Relaxed crystal structures

Sr3Al2N4 (Pnna), relaxed in HSE06:
{"group": "Pnna", "cell": {"a": 5.889, "b": 9.98, "c": 9.552}, "sites": [["Sr", "4c", 0.25, 0, 0.0942], ["Sr", "8e", 0.1153, 0.1547, 0.4142], ["Al", "4c", 0.25, 0, 0.7693], ["Al", "4d", 0.6703, 0.25, 0.25], ["N", "8e", 0.0206, 0.0979, 0.6696], ["N", "8e", 0.1303, 0.6455, 0.6291]]}

Ba3Ga2N4 (Pnna), relaxed in HSE06:
{"group": "Pnna", "cell": {"a": 6.187, "b": 10.489, "c": 10.05}, "sites": [["Ba", "4c", 0.25, 0, 0.0932], ["Ba", "8e", 0.1089, 0.1551, 0.4123], ["Ga", "4c", 0.25, 0, 0.7693], ["Ga", "4d", 0.6649, 0.25, 0.25], ["N", "8e", 0.0219, 0.0971, 0.6708], ["N", "8e", 0.1378, 0.6464, 0.6292]]}

Ba3Al2N4 (Pnna), relaxed in HSE06:
{"group": "Pnna", "cell": {"a": 6.178, "b": 10.191, "c": 10.046}, "sites": [["Ba", "4c", 0.25, 0, 0.0917], ["Ba", "8e", 0.1154, 0.1554, 0.4137], ["Al", "4c", 0.25, 0, 0.7677], ["Al", "4d", 0.6741, 0.25, 0.25], ["N", "8e", 0.0348, 0.0996, 0.6716], ["N", "8e", 0.1413, 0.6447, 0.6335]]}

Sr3In2N4 (Pnna), relaxed in HSE06:
{"group": "Pnna", "cell": {"a": 6.188, "b": 10.995, "c": 9.659}, "sites": [["Sr", "4c", 0.25, 0, 0.0979], ["Sr", "8e", 0.1096, 0.1552, 0.4116], ["In", "4c", 0.25, 0, 0.7653], ["In", "4d", 0.649, 0.25, 0.25], ["N", "8e", -0.0133, 0.0938, 0.6588], ["N", "8e", 0.1049, 0.6474, 0.6192]]}

Ba3In2N4 (Pnna), relaxed in HSE06:
{"group": "Pnna", "cell": {"a": 6.421, "b": 11.217, "c": 10.196}, "sites": [["Ba", "4c", 0.25, 0, 0.0955], ["Ba", "8e", 0.1116, 0.1569, 0.4142], ["In", "4c", 0.25, 0, 0.7667], ["In", "4d", 0.6521, 0.25, 0.25], ["N", "8e", -0.0014, 0.0939, 0.6632], ["N", "8e", 0.1238, 0.6483, 0.6206]]}
